Relaxed point defects in Li2Mg2Si3Te3Se6 (P1)

Each is one defect in a periodic cell, named by the atoms that it adds and removes. Nearby atoms may have rearranged, and its site needn't be the most stable one. Unless it was free, the lattice is the bulk crystal's, which may come from another functional.

Mg in place of one Te atom (Li8Mg9Se24Si12Te11, charge +2), relaxed in r2SCAN:
64
Lattice="-7.0292 0.0025 6.6955 7.0297 0.0047 6.696 3.0647 18.4955 0.0101" pbc="T T T"
Se 1.037 6.398 2.203
Te 0.918 10.283 2.27
Te 4.549 16.667 2.443
Se -2.388 0.151 2.506
Se 1.061 1.947 2.526
Se 0.727 14.421 2.499
Se 4.181 12.723 2.749
Si -1.116 1.922 2.982
Mg -1.347 6.455 3.197
Si 1.994 8.178 3.154
Li 1.942 4.236 3.258
Si 5.565 14.476 3.307
Mg 1.867 16.537 3.448
Li 1.82 12.562 3.938
Te -1.282 2.041 5.581
Te 5.741 1.978 5.578
Se -1.281 5.966 5.748
Te 1.804 7.861 5.686
Se 5.912 10.39 5.683
Se -1.659 18.316 5.687
Se 5.346 18.3 5.706
Se -4.695 4.214 5.815
Se 2.392 4.169 5.776
Se 5.881 5.885 5.821
Te -1.18 14.609 5.833
Te 5.836 14.583 5.866
Se 2.146 16.129 5.992
Si 4.559 4.14 6.283
Si -2.518 4.183 6.273
Si 8.138 10.36 6.372
Li 4.629 8.071 6.454
Se 2.157 11.871 6.536
Si -2.734 16.539 6.537
Li -2.486 8.064 6.646
Si 4.284 16.511 6.552
Mg -5.67 1.987 6.662
Mg 1.376 1.989 6.686
Li 0.685 18.119 6.693
Li 7.683 18.092 6.732
Mg -2.507 12.311 6.846
Mg 4.628 12.204 7.027
Si 1.379 9.877 7.243
Se -0.909 10.2 7.314
Se 1.11 6.502 8.824
Te -2.443 3.982 8.888
Te 4.562 3.985 8.888
Se 4.416 8.514 8.953
Se 0.594 14.377 9.124
Te 4.516 16.596 9.138
Se -2.36 0.141 9.17
Se 1.082 1.994 9.241
Si 2.175 8.478 9.228
Se -2.824 8.177 9.261
Se 4.689 12.429 9.577
Si -1.099 1.913 9.671
Mg -1.664 10.448 9.818
Si 5.648 14.426 9.948
Li 1.955 4.309 9.974
Mg -1.158 6.313 9.998
Mg 1.828 16.49 10.117
Li 2.254 12.772 10.183
Te 1.938 8.278 11.921
Se 2.092 12.327 12.656
Se 2.157 16.162 12.674

Mg in place of one Te atom (Li8Mg9Se24Si12Te11, charge +4), loosely relaxed in r2SCAN:
64
Lattice="-7.0292 0.0025 6.6955 7.0297 0.0047 6.696 3.0647 18.4955 0.0101" pbc="T T T"
Se 0.629 14.499 2.244
Te 4.487 16.639 2.317
Se 1.277 6.259 2.38
Te 0.772 10.135 2.42
Se -2.416 0.178 2.469
Se 1.079 1.902 2.547
Se 4.323 12.651 2.557
Si -1.096 1.883 3.016
Si 2.161 8.139 3.171
Si 5.601 14.508 3.163
Mg -1.079 6.268 3.417
Li 1.866 12.669 3.405
Mg 1.807 16.537 3.357
Li 2.054 4.042 3.46
Mg 5.196 10.482 3.508
Te -1.269 1.968 5.625
Te 5.751 2.012 5.624
Se 5.365 18.342 5.61
Se -1.712 18.364 5.619
Te 1.979 8.142 5.74
Te 5.837 14.628 5.725
Te -1.177 14.66 5.666
Se -4.596 4.264 5.838
Se -1.075 5.872 5.941
Se 2.138 16.173 5.895
Se 2.373 4.25 5.956
Se 5.825 5.944 5.976
Se 5.81 10.256 5.979
Si 1.02 10.439 5.998
Se 2.015 12.37 6.016
Si -2.424 4.127 6.355
Si 4.554 4.137 6.399
Se -1.118 10.259 6.388
Si -2.76 16.549 6.402
Si 4.275 16.571 6.438
Li -2.345 7.967 6.549
Si 8.071 10.292 6.547
Mg -2.56 12.425 6.637
Mg -5.651 2.028 6.687
Mg 1.387 1.966 6.706
Li 7.684 18.047 6.68
Li 0.606 18.094 6.689
Li 4.652 8.028 6.94
Mg 4.52 12.388 6.891
Te -2.428 3.975 8.96
Te 4.633 4.001 8.995
Se 1.108 6.582 8.985
Se 0.617 14.427 8.964
Te 4.499 16.652 9.023
Se -2.436 0.196 9.176
Se -2.646 8.268 9.205
Se 1.079 1.902 9.261
Se 4.543 12.484 9.43
Se 4.416 8.409 9.576
Si -1.099 1.897 9.709
Si 5.586 14.464 9.791
Li 2.008 4.117 10.007
Mg 1.81 16.551 9.99
Mg -1.216 6.256 10.16
Si 2.458 7.709 10.268
Li 2.216 13.074 10.321
Se 2.148 16.096 12.526
Te 1.856 7.906 12.695
Se 1.978 12.21 12.673

Mg in place of one Te atom (Li8Mg9Se24Si12Te11, charge -2), relaxed in r2SCAN:
64
Lattice="-7.0292 0.0025 6.6955 7.0297 0.0047 6.696 3.0647 18.4955 0.0101" pbc="T T T"
Se -2.108 0.135 2.115
Te 4.321 16.531 2.264
Se 1.154 6.37 2.4
Se 1.252 2.049 2.463
Te 0.817 10.176 2.506
Se 0.528 14.425 2.469
Se 4.446 12.441 2.724
Si -0.916 1.85 3.036
Si 2.209 8.185 3.244
Si 5.394 14.429 3.159
Li 2.063 4.239 3.336
Mg 1.695 16.537 3.401
Mg -1.196 6.328 3.464
Li 1.984 12.551 3.511
Mg -2.504 1.822 5.049
Se -4.142 0.102 5.518
Se 1.776 0.013 5.664
Te 5.901 2.071 5.684
Te -1.628 14.725 5.741
Se -3.97 3.948 5.758
Se 2.364 4.199 5.835
Te 2.065 8.17 5.817
Te 5.459 14.629 5.782
Se -1.188 10.288 5.857
Se 5.844 10.316 5.872
Se 8.586 15.953 5.891
Se -0.965 6.009 6.008
Se 5.762 6.036 5.958
Se 1.862 16.171 5.955
Se 1.957 12.239 6.065
Si -3.363 16.741 6.308
Li 7.379 18.184 6.345
Si 4.544 4.195 6.369
Si 3.982 16.589 6.494
Mg 0.719 2.245 6.573
Si -1.756 3.973 6.587
Si 0.939 10.318 6.607
Si 7.977 10.31 6.632
Mg -5.378 1.914 6.658
Li -2.342 8.141 6.752
Mg -2.563 12.25 6.839
Li 4.685 8.242 6.858
Mg 4.396 12.209 6.879
Li 0.038 17.366 7.269
Te 4.728 3.948 8.908
Se 1.02 2.01 9.13
Te -2.334 4.111 9.125
Se 0.491 14.448 9.074
Te 4.362 16.642 9.078
Se 1.209 6.308 9.184
Te 0.845 10.133 9.184
Se -2.665 8.404 9.293
Se -2.418 0.234 9.365
Se 4.412 8.348 9.416
Se 4.396 12.493 9.429
Si -1.098 1.984 9.824
Si 5.438 14.419 9.91
Li 2.17 4.136 10.027
Si 2.236 8.16 9.972
Mg 1.696 16.462 10.134
Mg -1.147 6.529 10.157
Li 1.925 12.58 10.197
Te 1.962 8.085 12.532
Se 2.004 12.196 12.74

Mg in place of one Te atom (Li8Mg9Se24Si12Te11, charge -4), loosely relaxed in r2SCAN:
64
Lattice="-7.0292 0.0025 6.6955 7.0297 0.0047 6.696 3.0647 18.4955 0.0101" pbc="T T T"
Se 1.484 1.853 2.242
Te 4.487 16.444 2.291
Se -1.96 0.224 2.374
Se 1.036 6.521 2.431
Se 0.638 14.437 2.493
Te 0.868 10.264 2.617
Te -1.981 3.901 2.839
Se 4.479 12.394 2.776
Li 1.995 4.197 2.962
Si 5.509 14.341 3.238
Si -0.478 1.764 3.299
Si 2.186 8.212 3.358
Mg 1.889 16.529 3.373
Li 2.054 12.582 3.602
Mg -1.173 6.402 3.755
Mg -2.555 2.055 4.888
Se -4.323 0.398 5.295
Te 5.789 2.035 5.335
Se 1.968 4.164 5.42
Se 5.257 18.312 5.596
Te -1.478 14.78 5.777
Mg 0.71 2.02 5.944
Se -4.585 4.444 5.872
Te 1.974 8.127 5.942
Te 5.613 14.473 5.862
Se 2.081 16.174 5.912
Se -1.227 10.333 5.969
Se 5.814 10.266 6.014
Se 5.328 5.839 6.062
Se 1.971 12.201 6.146
Se -1.257 6.198 6.248
Si -3.197 16.818 6.344
Mg -5.665 2.19 6.428
Si -2.296 4.164 6.365
Si 4.046 3.89 6.454
Si 4.23 16.536 6.459
Li 7.689 18.28 6.544
Si 0.906 10.296 6.717
Si 7.963 10.314 6.734
Li 0.183 17.632 6.783
Li -2.506 8.25 6.94
Mg -2.563 12.33 6.894
Li 4.632 8.087 6.952
Mg 4.392 12.156 6.984
Se 1.019 2.033 8.594
Se -2.313 0.101 8.976
Te -2.37 4.005 8.995
Se 0.598 14.306 9.137
Te 4.471 16.652 9.064
Se 1.092 6.304 9.272
Te 0.825 10.147 9.294
Si -1.017 1.879 9.504
Se 4.337 8.31 9.498
Se -2.673 8.361 9.488
Se 4.486 12.525 9.521
Si 5.545 14.466 9.941
Li 2.182 4.065 10.004
Mg 1.731 16.469 9.99
Si 2.168 8.113 10.066
Mg -1.302 6.292 10.314
Li 2.015 12.507 10.276
Se 1.726 16.09 12.489
Te 1.878 8.08 12.645
Se 1.993 12.21 12.802

Mg in place of one Te atom (Li8Mg9Se24Si12Te11, charge +1, atomic moments summing to 0.5 μB), loosely relaxed in r2SCAN:
64
Lattice="-7.0292 0.0025 6.6955 7.0297 0.0047 6.696 3.0647 18.4955 0.0101" pbc="T T T"
Se 0.958 6.336 2.181
Te 0.933 10.252 2.311
Se -2.379 0.152 2.509
Se 1.054 1.963 2.523
Se 0.748 14.402 2.516
Te 4.555 16.657 2.455
Se 4.227 12.665 2.755
Si -1.123 1.936 2.993
Si 2.004 8.108 3.082
Mg -1.402 6.563 3.195
Li 1.907 4.263 3.287
Si 5.573 14.441 3.288
Mg 1.871 16.527 3.448
Li 1.862 12.506 3.933
Te -1.284 2.036 5.592
Te 5.732 1.995 5.589
Te 1.849 7.948 5.597
Se 5.952 10.299 5.638
Se -1.235 5.952 5.735
Se -1.665 18.319 5.707
Se 5.35 18.298 5.71
Se -4.677 4.217 5.782
Se 2.383 4.175 5.801
Se 5.861 5.907 5.849
Te -1.21 14.587 5.827
Te 5.793 14.551 5.853
Se 2.144 16.147 5.995
Si -2.505 4.204 6.268
Si 4.552 4.162 6.309
Si 8.16 10.291 6.437
Li 4.567 8.092 6.515
Se 2.162 11.965 6.49
Si -2.733 16.529 6.547
Si 4.285 16.505 6.554
Mg -5.672 2.012 6.657
Mg 1.376 1.988 6.697
Li -2.374 8.102 6.652
Li 0.682 18.125 6.698
Li 7.686 18.113 6.732
Mg -2.562 12.276 6.823
Mg 4.644 12.093 6.983
Si 1.414 9.929 7.182
Se -0.91 10.247 7.191
Te -2.46 3.982 8.894
Te 4.552 3.999 8.91
Se 1.046 6.657 8.858
Se 4.293 8.581 8.99
Se 0.616 14.333 9.139
Te 4.516 16.573 9.141
Se -2.323 0.119 9.179
Se -2.808 8.119 9.194
Se 1.075 2.067 9.251
Si 2.013 8.709 9.383
Se 4.713 12.409 9.543
Si -1.107 1.927 9.677
Mg -1.491 10.375 9.721
Li 1.914 4.458 9.925
Si 5.657 14.398 9.938
Mg -1.171 6.329 10.025
Li 2.215 12.529 10.081
Mg 1.835 16.441 10.129
Te 2.087 8.228 12.198
Se 2.061 12.277 12.604
Se 2.152 16.183 12.691

Mg in place of one Te atom (Li8Mg9Se24Si12Te11, charge +3, atomic moments summing to 0.5 μB), loosely relaxed in r2SCAN:
64
Lattice="-7.0292 0.0025 6.6955 7.0297 0.0047 6.696 3.0647 18.4955 0.0101" pbc="T T T"
Se 0.637 14.51 2.267
Te 4.505 16.647 2.32
Se 1.238 6.303 2.353
Se -2.409 0.178 2.479
Se 4.324 12.674 2.534
Se 1.079 1.921 2.558
Te 0.775 10.201 2.698
Si -1.099 1.894 3.018
Si 5.595 14.501 3.164
Si 2.157 8.12 3.278
Li 2.02 4.111 3.432
Mg -1.081 6.295 3.423
Mg 1.822 16.541 3.362
Li 1.955 12.774 3.51
Te -1.262 1.98 5.627
Te 5.758 2.005 5.625
Si 0.935 10.433 5.552
Se -1.699 18.348 5.621
Se 5.368 18.331 5.621
Te -1.192 14.626 5.682
Te 5.811 14.603 5.727
Se -4.598 4.225 5.841
Te 2.014 8.146 5.805
Se 2.385 4.234 5.934
Se 5.79 10.271 5.883
Se 2.129 16.197 5.901
Se -1.106 5.896 5.952
Se 5.833 5.937 5.957
Se 1.976 12.351 6.007
Si -2.43 4.137 6.366
Si 4.563 4.139 6.394
Si -2.757 16.535 6.411
Si 4.273 16.555 6.44
Li -2.338 8.067 6.53
Si 8.028 10.315 6.591
Mg -2.536 12.292 6.59
Mg -5.643 2.003 6.697
Mg 1.396 1.966 6.704
Se -1 10.238 6.693
Li 0.613 18.108 6.697
Li 7.681 18.064 6.694
Mg 4.421 12.33 6.841
Li 4.668 8.062 6.887
Te -2.434 3.978 8.974
Te 4.626 4.003 8.999
Se 1.106 6.507 8.964
Se 0.627 14.423 8.997
Te 4.496 16.652 9.027
Se -2.422 0.185 9.183
Se -2.687 8.256 9.2
Se 1.077 1.919 9.26
Se 4.553 12.49 9.406
Se 4.412 8.355 9.509
Si -1.101 1.902 9.711
Si 5.588 14.465 9.801
Li 1.985 4.159 10.002
Mg 1.817 16.534 10.017
Mg -1.211 6.295 10.138
Mg -1.757 10.475 10.056
Si 2.476 7.617 10.262
Li 2.193 12.946 10.285
Te 1.892 7.948 12.642
Se 2.137 16.131 12.557
Se 1.965 12.227 12.699

Mg in place of one Si atom (Li8Mg9Se24Si11Te12, charge -2), relaxed in r2SCAN:
64
Lattice="-7.0292 0.0025 6.6955 7.0297 0.0047 6.696 3.0647 18.4955 0.0101" pbc="T T T"
Se 1.091 6.324 2.427
Se 0.613 14.31 2.401
Te 4.459 16.618 2.388
Se 1.382 1.87 2.508
Te 0.761 10.155 2.454
Se 0.52 18.451 2.458
Se 4.47 12.483 2.664
Mg -1.012 1.791 2.938
Si 5.517 14.405 3.136
Si 2.136 8.155 3.211
Li 1.981 4.088 3.331
Mg 1.702 16.489 3.327
Mg -1.313 6.418 3.373
Li 2.012 12.449 3.473
Se -1.7 18.304 5.639
Te 5.745 2.113 5.713
Te -1.328 14.556 5.743
Te 5.677 14.582 5.731
Se 5.264 18.344 5.7
Te -1.292 2.06 5.77
Te 1.955 8.118 5.79
Se -1.187 10.291 5.792
Se 5.839 10.304 5.789
Se -4.616 4.225 5.894
Se 2.326 4.186 5.861
Se -1.26 6.002 5.937
Se 5.726 6.06 5.916
Se 2.039 16.238 5.921
Se 1.995 12.216 6.011
Si -2.45 4.17 6.444
Si 4.476 4.28 6.456
Si -2.787 16.543 6.486
Si 4.185 16.537 6.47
Si 0.934 10.312 6.582
Si 7.96 10.31 6.581
Li -2.406 8.187 6.737
Mg -5.586 2 6.764
Mg 1.304 2.008 6.805
Li 4.617 8.233 6.783
Mg -2.591 12.186 6.799
Mg 4.442 12.192 6.816
Li 7.614 18.127 6.759
Li 0.625 18.234 6.77
Te 4.566 4.1 8.965
Te -2.393 4.079 9.06
Se 1.102 6.382 9.097
Se 0.615 14.434 9.093
Te 4.42 16.531 9.062
Te 0.759 10.184 9.15
Se -2.326 0.168 9.291
Se -2.737 8.416 9.28
Se 4.317 8.468 9.332
Se 1.083 1.978 9.371
Se 4.448 12.448 9.381
Si -1.105 1.97 9.821
Si 5.533 14.349 9.845
Si 2.154 8.201 9.915
Li 2.056 4.242 10.068
Mg -1.249 6.493 10.094
Li 1.986 12.505 10.147
Mg 1.805 16.477 10.125
Te 1.938 8.11 12.487
Se 1.991 12.212 12.694
Se 2.09 16.194 12.659

Mg in place of one Si atom (Li8Mg9Se24Si11Te12, charge -1, atomic moments summing to 0.6 μB), relaxed in r2SCAN:
64
Lattice="-7.0292 0.0025 6.6955 7.0297 0.0047 6.696 3.0647 18.4955 0.0101" pbc="T T T"
Se 0.684 18.217 2.329
Se 1.053 6.301 2.423
Se 0.689 14.219 2.431
Te 4.491 16.615 2.39
Se 1.187 1.76 2.471
Te 0.721 10.133 2.461
Se 4.551 12.496 2.68
Mg -1.207 1.856 2.992
Si 5.589 14.423 3.14
Si 2.097 8.135 3.218
Li 1.88 4.038 3.296
Mg -1.343 6.422 3.377
Li 2.08 12.332 3.492
Mg 1.822 16.28 3.464
Se -1.649 18.3 5.649
Te 5.723 2.14 5.699
Te 5.769 14.618 5.738
Se 5.288 18.425 5.681
Te -1.364 2.038 5.785
Se 2.286 4.21 5.802
Te 1.939 8.101 5.797
Se -1.183 10.291 5.78
Se 5.839 10.339 5.801
Te -1.227 14.553 5.785
Se -4.676 4.229 5.91
Se -1.278 5.972 5.938
Se 5.706 6.06 5.92
Se 2 12.213 6.01
Se 2.131 16.234 6.048
Si -2.505 4.174 6.44
Si 4.427 4.301 6.429
Si -2.73 16.519 6.479
Si 4.305 16.584 6.475
Li 7.662 18.094 6.546
Si 0.935 10.308 6.583
Si 7.959 10.312 6.598
Mg -5.625 1.986 6.723
Li -2.419 8.188 6.731
Mg 1.248 2.068 6.774
Li 4.604 8.263 6.784
Mg -2.565 12.171 6.814
Mg 4.452 12.236 6.802
Li 0.638 18.208 6.835
Te 4.455 4.121 8.944
Te -2.484 4.058 9.054
Se 1.045 6.405 9.085
Se 0.68 14.464 9.083
Te 4.674 16.664 9.077
Te 0.753 10.211 9.152
Se -2.342 0.153 9.326
Se 1.032 2.041 9.341
Se -2.782 8.416 9.275
Se 4.282 8.462 9.337
Se 4.366 12.622 9.356
Si -1.152 1.988 9.814
Si 2.117 8.213 9.919
Si 5.628 14.375 9.897
Li 1.966 4.306 10.093
Mg -1.299 6.505 10.097
Mg 1.936 16.511 10.07
Li 1.937 12.528 10.219
Te 1.917 8.113 12.488
Se 2.169 16.136 12.597
Se 2.008 12.218 12.743

Si in place of one Se atom (Li8Mg8Se23Si13Te12, charge -2), loosely relaxed in r2SCAN:
64
Lattice="-7.0292 0.0025 6.6955 7.0297 0.0047 6.696 3.0647 18.4955 0.0101" pbc="T T T"
Te 4.498 16.549 2.315
Se 1.066 6.317 2.44
Te 0.761 10.165 2.449
Se 0.613 14.447 2.358
Se 1.079 1.924 2.656
Se 4.459 12.469 2.679
Se -2.388 0.187 2.802
Si -1.114 2.013 3.097
Si 5.556 14.373 3.11
Si 2.12 8.149 3.228
Mg 1.881 16.479 3.341
Mg -1.33 6.302 3.407
Li 1.981 12.505 3.444
Li 1.971 4.189 3.497
Se 5.233 18.362 5.649
Te 5.866 1.178 5.679
Te -1.235 2.133 5.724
Te -1.488 14.621 5.675
Te 5.797 14.582 5.696
Se -1.389 18.382 5.745
Te 1.908 8.11 5.807
Se -1.212 10.328 5.8
Se 5.835 10.34 5.775
Si 4.608 4.186 5.923
Se 2.123 16.049 5.872
Se -4.687 4.127 6.019
Se 2.282 4.344 5.973
Se -1.376 5.984 6.002
Se 5.61 6.262 5.966
Se 1.98 12.219 5.991
Si -2.821 16.76 6.33
Si 4.248 16.492 6.418
Si -2.526 4.165 6.595
Si 0.917 10.316 6.566
Si 7.95 10.334 6.576
Li 0.919 18.134 6.556
Mg 1.406 2.106 6.74
Li -2.431 8.234 6.748
Mg 4.444 12.248 6.748
Mg -5.654 1.864 6.784
Li 4.542 8.345 6.811
Mg -2.606 12.214 6.815
Li 7.105 17.963 7.24
Se -2.378 0.164 8.949
Te 4.657 3.957 8.852
Se 0.64 14.346 9.034
Te 4.42 16.578 9.01
Te 0.778 10.136 9.141
Se 1.136 6.301 9.175
Se 1.13 1.888 9.287
Te -2.337 3.949 9.264
Se -2.758 8.392 9.281
Se 4.491 12.47 9.314
Se 4.334 8.373 9.375
Si -1.039 1.728 9.834
Si 5.519 14.394 9.806
Si 2.167 8.155 9.941
Mg 1.668 16.512 9.985
Li 2.121 4.123 10.126
Li 2.027 12.454 10.132
Mg -1.215 6.529 10.18
Te 1.951 8.139 12.514
Si 1.979 17.026 12.516
Se 1.992 12.238 12.684

Si in place of one Se atom (Li8Mg8Se23Si13Te12, charge -1, atomic moments summing to 0.5 μB), relaxed in r2SCAN:
64
Lattice="-7.0292 0.0025 6.6955 7.0297 0.0047 6.696 3.0647 18.4955 0.0101" pbc="T T T"
Se 0.608 14.466 2.347
Te 4.485 16.566 2.31
Se 1.105 6.313 2.434
Te 0.79 10.15 2.437
Se 1.052 1.943 2.605
Se 4.491 12.476 2.66
Se -2.444 0.228 2.79
Si -1.117 1.995 3.109
Si 5.569 14.389 3.098
Si 2.157 8.154 3.223
Mg 1.858 16.502 3.33
Li 2.004 4.173 3.437
Mg -1.247 6.444 3.446
Li 2 12.517 3.429
Te 5.743 1.451 5.703
Te -1.23 2.124 5.71
Te 5.786 14.572 5.687
Te -1.508 14.651 5.669
Se 5.22 18.349 5.651
Se -1.455 18.409 5.715
Te 1.944 8.085 5.788
Se -1.182 10.304 5.785
Se 5.844 10.269 5.776
Se 2.395 4.187 5.944
Se 5.83 5.936 5.948
Se 2.088 16.07 5.863
Se -4.687 4.191 5.994
Se -1.298 6.001 5.997
Se 2.001 12.198 5.98
Si 4.611 4.085 6.377
Si 4.22 16.471 6.406
Si -2.859 16.774 6.354
Si -2.514 4.2 6.501
Si 0.943 10.301 6.565
Si 7.963 10.304 6.561
Li 0.841 18.127 6.586
Mg -5.677 1.915 6.729
Li 4.646 8.166 6.747
Mg 4.464 12.199 6.746
Mg 1.383 2.011 6.81
Li -2.411 8.241 6.772
Mg -2.584 12.204 6.794
Li 7.041 17.833 7.284
Se -2.441 0.226 8.99
Te 4.593 4.036 9.041
Se 0.66 14.408 9.047
Te 4.414 16.589 8.991
Te -2.39 4.001 9.113
Se 1.139 6.309 9.113
Te 0.777 10.138 9.135
Se -2.706 8.377 9.321
Se 4.334 8.386 9.3
Se 4.504 12.472 9.311
Se 1.071 1.921 9.352
Si -1.118 1.823 9.809
Si 5.514 14.402 9.798
Si 2.172 8.157 9.909
Mg 1.67 16.579 10.013
Mg -1.212 6.454 10.131
Li 2.031 12.472 10.112
Li 1.987 4.174 10.168
Te 1.965 8.106 12.48
Si 1.944 17.121 12.549
Se 2.005 12.201 12.667

Si in place of one Te atom (Li8Mg8Se24Si13Te11, charge -2), relaxed in r2SCAN:
64
Lattice="-7.0292 0.0025 6.6955 7.0297 0.0047 6.696 3.0647 18.4955 0.0101" pbc="T T T"
Se 1.099 6.318 2.406
Te 0.791 10.156 2.448
Se 0.649 14.447 2.429
Te 4.467 16.61 2.399
Se -2.356 0.178 2.496
Se 1.002 1.95 2.583
Se 4.481 12.498 2.67
Si 2.152 8.14 3.206
Si 5.543 14.406 3.156
Si -1.155 1.942 3.329
Li 1.989 4.127 3.391
Mg -1.276 6.394 3.41
Mg 1.771 16.57 3.439
Li 2.008 12.492 3.46
Si -1.381 2.036 5.64
Te 5.763 2.056 5.657
Te 5.701 14.586 5.749
Se -1.644 18.353 5.73
Se 5.317 18.368 5.728
Te 1.955 8.1 5.782
Se -1.189 10.286 5.799
Se 5.839 10.298 5.796
Te -1.335 14.588 5.753
Se 2.347 4.176 5.891
Se -4.659 4.26 5.906
Se -1.332 5.993 5.916
Se 5.756 5.971 5.904
Se 1.993 12.209 6.008
Se 2.076 16.244 5.988
Si -2.407 4 6.211
Si 4.507 4.184 6.42
Si -2.787 16.58 6.491
Si 4.236 16.57 6.481
Mg 1.018 2.037 6.611
Si 0.938 10.296 6.575
Si 7.967 10.304 6.572
Li -2.412 8.162 6.739
Li 4.633 8.181 6.738
Li 7.66 18.222 6.745
Li 0.745 18.375 6.691
Mg -5.618 2.053 6.753
Mg -2.582 12.189 6.801
Mg 4.444 12.193 6.804
Te -2.442 3.963 8.925
Te 4.584 4 9
Se 1.091 6.319 9.092
Te 0.78 10.156 9.144
Se 0.638 14.428 9.112
Te 4.481 16.611 9.086
Se -2.396 0.159 9.237
Se 1.044 1.933 9.243
Se -2.713 8.365 9.301
Se 4.306 8.378 9.289
Se 4.494 12.502 9.368
Si -1.127 1.942 9.74
Si 2.145 8.142 9.899
Si 5.555 14.41 9.857
Mg -1.297 6.35 10.048
Li 1.997 4.155 10.106
Li 2.016 12.483 10.15
Mg 1.805 16.519 10.093
Te 1.94 8.107 12.476
Se 2.085 16.268 12.646
Se 1.997 12.216 12.697

Si in place of one Li atom (Li7Mg8Se24Si13Te12, charge +3), loosely relaxed in r2SCAN:
64
Lattice="-7.0292 0.0025 6.6955 7.0297 0.0047 6.696 3.0647 18.4955 0.0101" pbc="T T T"
Te 0.842 10.272 2.336
Se 0.472 14.32 2.349
Se 1.143 6.394 2.371
Te 4.637 16.525 2.442
Se -2.386 0.12 2.547
Se 1.062 1.892 2.601
Se 4.47 12.369 2.65
Si -1.118 1.898 3.058
Si 2.195 8.221 3.153
Si 5.5 14.243 3.248
Li 1.95 4.189 3.41
Mg -1.214 6.422 3.397
Mg 1.808 16.442 3.367
Li 2.007 12.539 3.47
Te -1.304 2.024 5.659
Te 5.713 2.032 5.655
Te 1.953 8.18 5.743
Se 5.779 10.258 5.718
Se -1.732 18.339 5.708
Se 5.318 18.311 5.691
Se -1.182 10.271 5.813
Te 5.729 14.528 5.799
Te -1.298 14.6 5.791
Se -4.665 4.244 5.875
Se 2.351 4.244 5.936
Se -1.199 5.951 5.929
Se 5.821 5.956 5.942
Se 2.075 16.14 5.933
Se 1.925 12.366 6.011
Si -2.493 4.194 6.379
Si 4.531 4.194 6.399
Si 0.961 10.399 6.445
Si 7.874 10.218 6.496
Si 4.213 16.532 6.464
Si -2.78 16.557 6.546
Mg -5.695 2.043 6.738
Mg 1.347 2.011 6.739
Mg 4.368 12.149 6.703
Li 0.632 18.149 6.714
Li -2.345 8.117 6.772
Li 4.622 8.119 6.767
Mg -2.5 12.212 6.771
Li 7.646 18.169 6.758
Te -2.454 3.992 8.99
Te 4.595 3.989 9
Se 1.051 6.57 8.998
Te 4.454 16.652 9.09
Se -2.398 0.143 9.231
Te 0.822 10.285 9.181
Se 1.058 1.951 9.3
Se -2.669 8.433 9.282
Se 4.376 8.451 9.333
Se 0.801 14.242 9.258
Se 4.241 12.505 9.438
Si -1.125 1.928 9.746
Si 5.461 14.502 9.947
Li 1.92 4.292 10.024
Si 2.254 8.183 9.976
Mg -1.297 6.437 10.115
Si 1.989 12.399 10.135
Mg 1.868 16.609 10.256
Te 1.981 8.09 12.513
Se 1.972 12.255 12.472
Se 2.09 16.164 12.775

Si in place of one Li atom (Li7Mg8Se24Si13Te12, charge +2, atomic moments summing to 0.6 μB), relaxed in r2SCAN:
64
Lattice="-7.0292 0.0025 6.6955 7.0297 0.0047 6.696 3.0647 18.4955 0.0101" pbc="T T T"
Se 1.126 6.385 2.396
Te 0.81 10.235 2.391
Se 0.607 14.4 2.354
Te 4.535 16.601 2.393
Se -2.412 0.164 2.536
Se 1.048 1.935 2.597
Se 4.398 12.429 2.647
Si -1.133 1.924 3.056
Si 2.176 8.215 3.192
Si 5.437 14.322 3.185
Li 1.953 4.205 3.414
Mg -1.23 6.459 3.408
Mg 1.81 16.5 3.388
Li 1.978 12.539 3.503
Te -1.302 2.03 5.661
Te 5.713 2.026 5.66
Se 5.795 10.232 5.723
Te 5.705 14.547 5.748
Se -1.726 18.342 5.679
Se 5.312 18.311 5.698
Te 1.946 8.163 5.776
Te -1.315 14.586 5.755
Se -4.667 4.225 5.883
Se 2.351 4.224 5.935
Se -1.215 5.957 5.937
Se 5.802 5.96 5.945
Se -1.169 10.283 5.853
Se 2.066 16.18 5.946
Se 1.972 12.337 6.058
Si -2.496 4.192 6.388
Si 4.53 4.19 6.405
Si 7.884 10.216 6.535
Si 0.971 10.39 6.52
Si 4.215 16.517 6.477
Si -2.798 16.553 6.5
Mg -5.688 2.015 6.733
Mg 1.352 1.99 6.746
Mg 4.441 12.153 6.725
Li 0.612 18.151 6.718
Li -2.364 8.142 6.775
Li 4.612 8.142 6.777
Mg -2.544 12.218 6.78
Li 7.641 18.143 6.751
Te -2.451 3.996 8.999
Te 4.59 4.021 9.01
Se 1.054 6.531 9.033
Te 4.446 16.553 9.084
Se -2.39 0.145 9.224
Te 0.841 10.319 9.208
Se 0.634 14.286 9.185
Se 1.058 1.959 9.305
Se -2.692 8.418 9.293
Se 4.345 8.458 9.337
Se 4.609 12.346 9.382
Si -1.124 1.921 9.748
Si 5.559 14.403 9.88
Li 1.924 4.286 10.034
Si 2.213 8.203 9.985
Mg -1.295 6.446 10.118
Si 2.13 12.477 10.107
Mg 1.808 16.504 10.159
Te 1.968 8.07 12.526
Se 1.977 12.18 12.498
Se 2.08 16.179 12.693
